Relaxed surfaces of Ti8Nb8LuSb7O48 (P1)

Miller indices refer to the conventional cell with roughly a = 10.3 Å, b = 10.1 Å, c = 11.0 Å, alpha = 116.2°, beta = 117.7°, gamma = 65.1°. A slab's termination, or an adsorbate's site, needn't be the most stable one. Unless it was free, the lattice is the bulk crystal's, which may come from another functional.

A (1-10) slab (2 Lu, 16 Nb, 96 O, 14 Sb and 16 Ti atoms), relaxed in r2SCAN with the first 57 atoms held:
144
Lattice="10.9963 0 0 -1.8117 14.4894 0 0 0 25.5333" pbc="T T F"
O 3.999 5.09 10.593
O 9.933 0.876 10.824
O 6.673 4.473 10.826
O 3.518 8.05 10.82
O 0.283 11.729 10.832
Nb -0.321 2.679 11.017
Nb 7.449 6.314 11.005
Nb 4.217 9.914 10.995
Nb 1.046 13.598 10.995
Lu 3.441 2.834 11.432
Sb 0.344 6.27 11.434
Sb 8.146 9.876 11.421
Sb 4.93 13.553 11.413
Ti 7.124 2.873 11.808
Ti 3.96 6.451 11.808
Ti 0.729 10.123 11.771
Ti 8.573 13.749 11.805
O 2.68 10.595 11.942
O 9.146 3.329 11.957
O 5.852 6.91 11.951
O -0.52 14.236 11.953
O 1.107 2.522 12.201
O 5.352 2.435 12.341
O 2.114 5.984 12.319
O -1.078 9.623 12.294
O 5.389 9.593 12.344
O 6.708 13.287 12.305
O 8.607 5.986 12.363
O 2.19 13.254 12.373
O 7.658 1.475 13.16
O 4.392 5.017 13.197
O -0.072 5.103 13.247
O 1.262 8.729 13.161
O 7.708 8.678 13.213
O 4.513 12.366 13.233
O 9.01 12.419 13.238
O 3.146 1.519 13.274
O 10.4 0.638 13.528
O 7.171 4.134 13.601
O 3.95 7.713 13.6
O 0.726 11.374 13.614
Ti 1.34 1.001 13.74
Ti 5.86 8.233 13.739
Ti 2.68 11.868 13.729
Ti 9.079 4.612 13.756
Sb 4.943 1.252 14.052
Sb 6.301 12.093 14.088
Sb 1.686 4.828 14.177
Sb 9.442 8.429 14.19
Nb 8.813 1.183 14.521
Nb 5.606 4.801 14.548
Nb 2.399 8.451 14.535
Nb -0.804 12.008 14.566
O 9.559 3.015 14.727
O 6.343 6.617 14.703
O 3.186 10.258 14.704
O -0.139 13.885 14.753
O 7.499 1.529 7.549
O 1.042 8.732 7.524
O 2.573 1.269 7.562
O 10.347 4.933 7.591
O 4.229 5.179 7.607
O 7.179 8.462 7.618
O 4.03 12.148 7.625
O 8.878 12.362 7.557
O 3.788 8.037 7.924
O 10.212 0.783 7.955
O 6.96 4.374 7.956
O 0.623 11.644 7.955
Ti 0.978 0.878 8.426
Ti 8.737 4.473 8.413
Ti 5.533 8.092 8.435
Ti 2.388 11.739 8.427
Sb 4.284 1.11 8.528
Sb 1.1 4.741 8.463
Sb 8.928 8.345 8.485
Sb 5.755 11.968 8.531
Nb 2.075 8.358 8.842
Nb 8.51 1.124 8.874
Nb 5.275 4.701 8.883
Nb -1.084 11.976 8.872
O 4.458 2.932 9.327
O 9.299 2.998 9.296
O 2.874 10.214 9.277
O -0.332 13.843 9.279
O 1.368 6.545 9.351
O 5.962 6.579 9.352
O 9.145 10.159 9.36
O 5.957 13.8 9.388
O 0.968 2.345 9.481
O 8.69 5.909 9.497
O 5.525 9.533 9.508
O 2.364 13.124 9.559
O 3.416 0.925 10.383
O 7.302 1.745 10.443
O 0.311 4.545 10.395
O 8.103 8.136 10.402
O 0.888 8.984 10.419
O 4.929 11.77 10.442
O 8.696 12.61 10.46
O 5.764 9.449 15.009
O 9.456 10.21 15.021
O 1.149 2.182 15.056
O 8.938 5.739 15.114
O 1.716 6.614 15.135
O 2.498 12.991 15.091
O 6.387 13.834 15.113
O 4.956 2.938 15.176
O 7.527 1.551 16.025
O 4.278 5.222 15.986
O 5.161 11.902 16.032
O 8.358 8.205 16.092
O 1.173 8.849 16.097
O 10.207 0.862 16.238
O 0.669 4.592 16.168
O 0.567 11.724 16.244
O 8.837 12.258 16.167
O 3.878 0.906 16.323
O 6.952 4.513 16.288
O 3.895 8.178 16.268
Nb 4.672 10.055 16.629
Nb -0.04 2.753 16.659
Nb 7.72 6.416 16.669
Nb 1.315 13.591 16.695
Sb 0.872 6.441 17.034
Lu 8.526 10.136 17.013
Sb 5.46 13.694 16.982
Sb 4.152 2.714 17.093
Ti 7.493 2.997 17.118
Ti 4.257 6.621 17.104
Ti 8.836 13.826 17.108
Ti 1.079 10.277 17.219
O 9.253 3.083 17.594
O 6.002 6.739 17.613
O 6.194 9.965 17.621
O 3.043 10.327 17.591
O -0.427 13.909 17.611
O 2.603 6.274 17.923
O 7.173 13.455 17.916
O 1.016 2.372 17.958
O 5.907 2.524 17.97
O 8.771 6.078 17.988
O -0.535 9.98 17.956
O 2.282 13.084 18.022

A (10-1) slab (2 Lu, 16 Nb, 96 O, 14 Sb and 16 Ti atoms), relaxed in r2SCAN with the first 74 atoms held:
144
Lattice="10.0557 0 0 0.5235 11.0617 0 0 0 32.0398" pbc="T T F"
O 4.452 10.266 11.948
O 5.144 1.593 12.14
O 5.281 7.511 12.344
O 7.068 10.31 12.303
Lu 9.368 4.212 12.449
O 7.056 5.084 12.419
Nb 5.882 3.311 12.534
Ti 2.802 5.164 12.547
O 8.189 7.541 12.515
O 7.733 2.723 12.943
O 0.144 2.358 13.283
Nb 1.978 1.726 13.506
O 10.279 8.546 13.534
Ti 5.543 10.908 13.516
O 0.973 5.617 13.634
O 1.634 10.957 13.638
Sb 8.55 1.045 13.656
O 3.12 8.53 13.692
O 2.732 3.468 13.922
O 3.787 5.854 14.122
O 3.551 0.758 14.337
O 5.372 3.603 14.262
Sb 8.268 8.273 14.372
O 5.541 9.36 14.397
O 6.449 0.72 14.506
Nb 4.635 7.559 14.537
Ti 1.656 9.44 14.561
O 6.506 6.91 14.809
O 8.977 6.573 15.204
Ti 3.826 4.084 15.44
Nb 0.83 5.934 15.463
O 8.589 1.688 15.555
O 9.931 4.127 15.634
O 1.416 1.696 15.703
Sb 7.251 5.239 15.662
O 10.171 9.988 15.733
O 1.55 7.656 15.863
O 2.741 10.06 16.087
O 2.33 4.986 16.294
O 4.18 7.738 16.279
Sb 6.559 1.436 16.362
O 3.855 2.566 16.361
Nb 2.945 0.755 16.506
O 5.241 5.004 16.485
Ti 10 2.623 16.568
O 4.833 0.12 16.785
O 7.843 10.83 17.186
O 7.363 5.986 17.515
Ti 2.671 8.357 17.465
Nb 9.693 10.195 17.471
O 8.816 8.393 17.645
Sb 6.011 9.468 17.645
O 8.468 3.162 17.743
O 10.252 5.932 17.653
O 9.961 0.858 17.92
O 1.069 3.224 18.089
O 2.575 0.918 18.29
O 1.187 9.248 18.32
Sb 5.334 5.723 18.356
O 2.652 6.807 18.361
O 4.048 9.259 18.417
Nb 1.733 5.018 18.5
Ti 8.789 6.862 18.542
O 3.64 4.393 18.793
O 6.113 4.026 19.147
Ti 0.976 1.489 19.426
Nb 8.005 3.376 19.486
O 6.174 10.253 19.452
O 7.03 1.595 19.642
Sb 4.426 2.71 19.587
O 7.267 7.447 19.701
O 9.142 10.271 19.691
O 8.711 5.127 19.883
O 9.927 7.516 20.076
O 5.19 7.331 7.578
O 5.636 3.967 7.769
O 8.202 6.832 7.981
Sb 3.391 7.17 8.198
O 8.434 3.69 8.295
O 7.24 9.492 8.404
Ti 6.728 7.84 8.556
O 0.747 5.433 8.694
Nb 8.968 5.399 8.876
O 3.403 5.282 9.086
Nb 5.19 4.262 9.387
O 2.649 0.113 9.528
Sb 1.906 3.849 9.454
Ti 8.07 2.472 9.685
O 7.998 0.678 9.752
O 3.876 2.736 9.776
O 6.146 5.928 9.849
O 3.99 8.185 9.789
O 5.426 0.18 9.864
O 6.528 3.203 10.43
O 6.969 8.228 10.398
Nb 7.515 10.169 10.431
Sb 0.994 0.108 10.536
Ti 4.018 0.968 10.502
O 9.396 2.957 10.705
O 8.781 5.698 10.678
O 9.346 9.556 10.818
O 1.573 4.33 11.343
O 1.896 9.351 11.284
Ti 6.734 6.634 11.547
Sb 10.146 7.96 11.611
Nb 3.706 8.528 11.597
O 2.254 1.384 11.692
O 4.418 4.449 11.815
O 2.743 6.785 11.778
O 9.487 2.282 20.213
O 1.518 5.326 20.317
O 1.824 10.94 20.295
Nb 0.598 9.248 20.403
Lu 4.066 10.044 20.388
Ti 7.007 0.009 20.46
O 2.19 2.419 20.636
O 2.438 8.447 20.758
O 4.918 0.563 21.373
O 4.504 3.541 21.361
O 5.079 8.433 21.364
Ti 9.77 5.747 21.546
Sb 2.763 6.637 21.469
O 7.361 3.544 21.617
Nb 6.751 7.656 21.592
O 7.629 9.479 21.646
O 7.494 0.831 22.245
O 5.804 5.985 22.237
O 8.392 6.519 22.196
O 10.451 9.618 22.217
O 9.971 3.934 22.266
Ti 5.846 4.211 22.378
Sb 1.816 2.888 22.532
O 1.127 6.595 22.493
Nb 8.627 2.383 22.666
O 0.366 1.391 22.924
Nb 4.888 1.249 23.122
O 3.07 1.273 23.322
Ti 7.594 9.91 23.483
O 6.995 8.286 23.622
O 5.472 2.975 23.714
Sb 0.918 10.574 23.845
O 6.127 10.941 24.12
O 8.246 2.729 24.287
O 9.161 10.374 24.425

A (001) slab (2 Lu, 16 Nb, 96 O, 14 Sb and 16 Ti atoms), relaxed in r2SCAN with the first 100 atoms held:
144
Lattice="10.0557 0 0 4.2594 9.454 0 0 0 36.382" pbc="T T F"
O 10.645 3.128 11.955
O 7.848 7.968 12.019
O 8.005 2.915 12.253
O 5.178 7.69 12.27
Lu 4.585 1.275 12.429
Sb 11.832 6.068 12.633
O 9.632 0.62 12.692
O 6.664 0.428 12.837
O 6.689 5.374 12.772
O 3.807 5.254 12.859
Nb 1.099 1.836 13.14
Nb 8.218 6.559 13.125
O 2.95 2.499 13.41
O 5.417 2.983 13.533
O 10.106 7.139 13.507
O 12.592 7.667 13.584
Nb 7.251 3.514 13.942
Nb 4.387 8.251 13.962
O 4.538 0.1 14.234
O 11.722 4.9 14.242
O 1.677 0.025 14.296
O 8.824 4.738 14.302
Sb 3.767 4.01 14.431
Sb 10.761 8.792 14.478
O 10.417 2.439 14.795
O 7.491 7.162 14.828
O 7.758 2.162 15.056
O 4.865 6.905 15.08
O 6.383 4.62 15.406
O 13.565 9.377 15.38
Ti 10.292 4.544 15.514
Ti 7.421 9.245 15.508
Ti 9.279 1.508 16.178
Ti 6.405 6.219 16.178
O 3.142 1.386 16.322
O 10.291 6.125 16.334
O 1.762 3.851 16.675
O 8.93 8.586 16.673
O 9.201 3.576 16.905
O 6.299 8.281 16.967
Sb 5.824 1.97 17.235
Sb 13.018 6.695 17.26
O 0.686 1.268 17.442
O 7.869 5.984 17.414
O 7.853 1.122 17.471
O 4.973 5.843 17.487
Nb 2.223 2.475 17.748
Nb 9.385 7.221 17.77
O 4.13 3.06 18.113
O 6.603 3.557 18.229
O 11.255 7.802 18.166
O 13.727 8.318 18.235
Nb 8.495 4.195 18.591
Nb 5.579 8.882 18.63
O 5.731 0.791 18.855
O 2.883 5.534 18.884
O 2.82 0.64 18.974
O 10.031 5.406 19.002
Sb 4.916 4.642 19.095
Sb 12 9.427 19.105
O 8.536 7.8 19.426
O 1.559 3.105 19.477
O 8.958 2.848 19.718
O 5.722 7.519 19.891
O 7.52 5.294 20
O 0.365 0.553 20.054
Ti 4.316 0.415 20.196
Ti 11.522 5.17 20.207
Ti 10.49 2.155 20.808
Ti 7.552 6.853 20.862
O 4.345 2.012 20.969
O 11.805 6.789 20.998
O 10.122 9.141 21.24
O 3.065 4.527 21.304
O 7.481 8.928 21.538
O 10.451 4.249 21.555
Lu 4.061 7.288 21.714
Sb 7.049 2.627 21.917
O 9.108 6.633 21.976
O 9.08 1.813 22.144
O 1.906 1.933 22.056
O 6.14 6.441 22.122
Nb 3.435 3.118 22.41
Nb 10.631 7.849 22.424
O 12.483 8.512 22.695
O 5.323 3.698 22.791
O 4.894 8.996 22.817
O 7.809 4.226 22.869
Nb 2.468 0.073 23.226
Nb 9.66 4.81 23.246
O 6.939 1.459 23.527
O 4.015 6.113 23.518
O 4.041 1.297 23.587
O 11.21 6.038 23.58
Sb 9.04 0.569 23.716
Sb 5.978 5.351 23.762
O 2.708 3.721 24.112
O 9.893 8.452 24.08
O 7.234 8.175 24.341
O 10.138 3.464 24.365
O 12.509 7.303 8.152
O 5.287 2.545 8.276
Sb 10.635 6.831 8.936
Sb 3.435 2.044 9.037
O 10.653 4.915 9.516
O 3.583 0.125 9.601
O 8.097 3.442 9.613
O 5.193 8.362 9.634
Nb 13.334 7.978 9.703
Nb 6.224 3.136 9.793
O 8.708 0.34 10.219
O 5.812 4.915 10.295
O 11.396 7.708 10.484
O 4.16 2.759 10.672
Ti 9.514 4.101 10.711
O 3.607 6.414 10.66
O 6.34 1.564 10.78
Ti 6.616 8.814 10.753
O 9.056 5.533 11.586
O 2.188 0.827 11.694
Ti 8.007 1.09 11.741
Ti 5.097 5.866 11.705
O 1.58 1.185 24.681
O 8.749 5.929 24.651
Ti 5.46 1.052 24.775
Ti 2.597 5.737 24.757
O 5.161 2.74 25.627
O 12.337 7.457 25.588
Ti 1.235 2.59 25.695
Ti 8.374 7.317 25.683
O 7.221 0.882 25.903
O 4.336 5.61 25.933
O 2.08 4.591 26.214
O 9.21 9.325 26.167
Nb 3.897 3.687 26.625
Nb 11.074 8.413 26.561
O 9.875 1.914 26.734
O 6.978 6.633 26.738
O 9.856 7.074 26.916
O 2.698 2.329 26.958
Sb 8.121 1.617 27.509
Sb 5.229 6.353 27.537
O 12.081 9.101 28.035
O 4.909 4.393 28.088

A (110) slab (2 Lu, 16 Nb, 96 O, 14 Sb and 16 Ti atoms), relaxed in r2SCAN with the first 57 atoms held:
144
Lattice="10.9963 0 0 0.4371 11.0808 0 0 0 28.9732" pbc="T T F"
Ti 10.145 1.794 11.762
Nb 2.858 6.52 11.847
Nb 2.638 0.989 11.887
Sb 6.53 1.418 11.937
Sb 6.742 6.937 11.898
O 3.796 2.342 12.235
O 8.299 2.297 12.236
O 8.52 7.825 12.177
O 4.001 7.893 12.211
O 4.126 5.073 12.494
O 4.303 10.602 12.51
O 10.525 5.979 12.849
O 10.184 0.559 13.104
O 6.113 3.213 13.13
O 6.325 8.739 13.112
O 10.821 8.745 13.059
O 10.577 3.161 13.216
Sb 7.872 4.139 13.419
Sb 8.113 9.59 13.397
Nb 0.795 4.509 13.452
Nb 1.008 10.067 13.489
Ti 4.268 3.714 13.629
Ti 4.492 9.228 13.617
O 6.537 0.404 13.686
O 1.862 0.783 13.724
O 6.746 5.991 13.692
O 2.095 6.329 13.714
O 2.36 3.552 14.105
O 2.538 9.106 14.109
O 4.335 1.897 14.885
O 4.492 7.422 14.864
O 4.748 4.661 15.24
O 4.998 10.178 15.242
Ti 2.314 1.74 15.339
O 11.111 5.029 15.272
Ti 2.541 7.245 15.333
O 11.22 10.501 15.261
Lu 9.627 1.365 15.373
Nb 5.864 0.947 15.521
Nb 6.029 6.465 15.53
Sb 9.957 6.891 15.575
O 7.293 2.129 15.696
O 0.542 2.267 15.785
O 0.734 7.76 15.841
O 7.201 7.81 15.871
O 7.3 4.966 16.067
O 7.567 10.518 16.092
O 2.51 0.362 16.464
O 2.739 5.888 16.47
O 9.332 3.186 16.714
O 3.074 8.613 16.747
O 2.847 3.072 16.757
O 9.52 8.665 16.799
Sb 11.128 3.96 16.993
Nb 4.21 9.983 17.046
Nb 4.002 4.428 17.069
Sb 11.254 9.637 17.063
O 8.695 7.147 7.365
O 8.594 1.595 7.496
O 3.878 5.096 7.618
O 0.627 7.36 7.565
O 4.549 10.502 7.755
O 5.14 2.076 8.032
Sb 3.296 1.181 8.133
O 9.37 4.634 8.139
O 5.34 7.822 8.054
Nb 10.226 6.383 8.233
Lu 2.56 6.602 8.245
O 9.49 10.223 8.184
Ti 6.929 1.665 8.343
Ti 7.069 7.233 8.283
Nb 10.183 0.928 8.42
O 0.31 2.356 8.58
O 1.003 10.638 8.731
O 0.936 5.18 8.864
O 7.06 5.699 9.139
O 2.815 8.629 9.198
O 6.854 0.174 9.251
Sb 4.484 4.327 9.263
Sb 4.732 9.335 9.289
O 2.797 3.229 9.481
O 7.37 2.956 9.591
O 7.566 8.459 9.567
Nb 8.538 4.397 9.836
Nb 8.73 9.914 9.797
Ti 1.083 3.697 9.928
O 3.204 0.536 10.039
Ti 1.276 9.39 10.027
O 3.491 5.989 10.097
O 9.739 6.444 10.051
O 9.526 0.829 10.167
O 10.409 9.04 10.36
O 10.069 3.568 10.563
O 1.266 7.468 11.101
O 0.988 1.921 11.262
O 1.486 4.667 11.608
O 7.868 5.062 11.608
O 1.658 10.299 11.586
O 8.152 10.562 11.637
Ti 10.393 7.346 11.744
Ti 7.497 3.555 17.122
Ti 7.644 9.129 17.181
O 9.664 0.331 17.279
O 5.154 0.761 17.323
O 9.954 5.923 17.311
O 5.34 6.295 17.359
O 5.594 3.469 17.642
O 5.777 9.074 17.774
O 7.478 1.856 18.38
O 7.69 7.391 18.433
O 8.069 4.541 18.763
O 8.3 10.077 18.816
O 3.302 4.908 18.943
O 3.501 10.455 18.937
Nb 9.048 1.005 19.054
Ti 5.559 1.727 19.101
Nb 9.271 6.568 19.1
Ti 5.776 7.281 19.129
O 10.243 2.449 19.298
Sb 2.029 1.21 19.383
Sb 2.252 6.758 19.408
O 10.461 8 19.38
O 3.783 2.185 19.512
O 4 7.728 19.563
O 10.735 5.193 19.703
O 10.967 10.738 19.704
O 5.765 0.307 20.198
O 5.99 5.843 20.21
O 6.224 3.075 20.368
O 6.469 8.622 20.425
Nb 7.411 4.492 20.486
Nb 7.638 10.054 20.535
Ti 10.636 3.699 20.578
Ti 10.871 9.27 20.629
O 8.29 0.735 20.705
O 8.508 6.243 20.729
O 1.463 3.201 20.799
O 1.695 8.756 20.832
Sb 3.266 4.123 20.861
Sb 3.499 9.687 20.861
O 2.156 0.364 21.131
O 2.372 5.881 21.141
O 8.972 3.781 21.422
O 9.211 9.368 21.479
